Relaxed crystal structures

CuScO2 (R-3m), relaxed in HSEsol:
{"group": "R-3m", "cell": {"a": 3.195, "c": 16.893}, "sites": [["Cu", "3a", 0, 0, 0], ["Sc", "3b", 0, 0, 0.5], ["O", "6c", 0, 0, 0.1072]]}
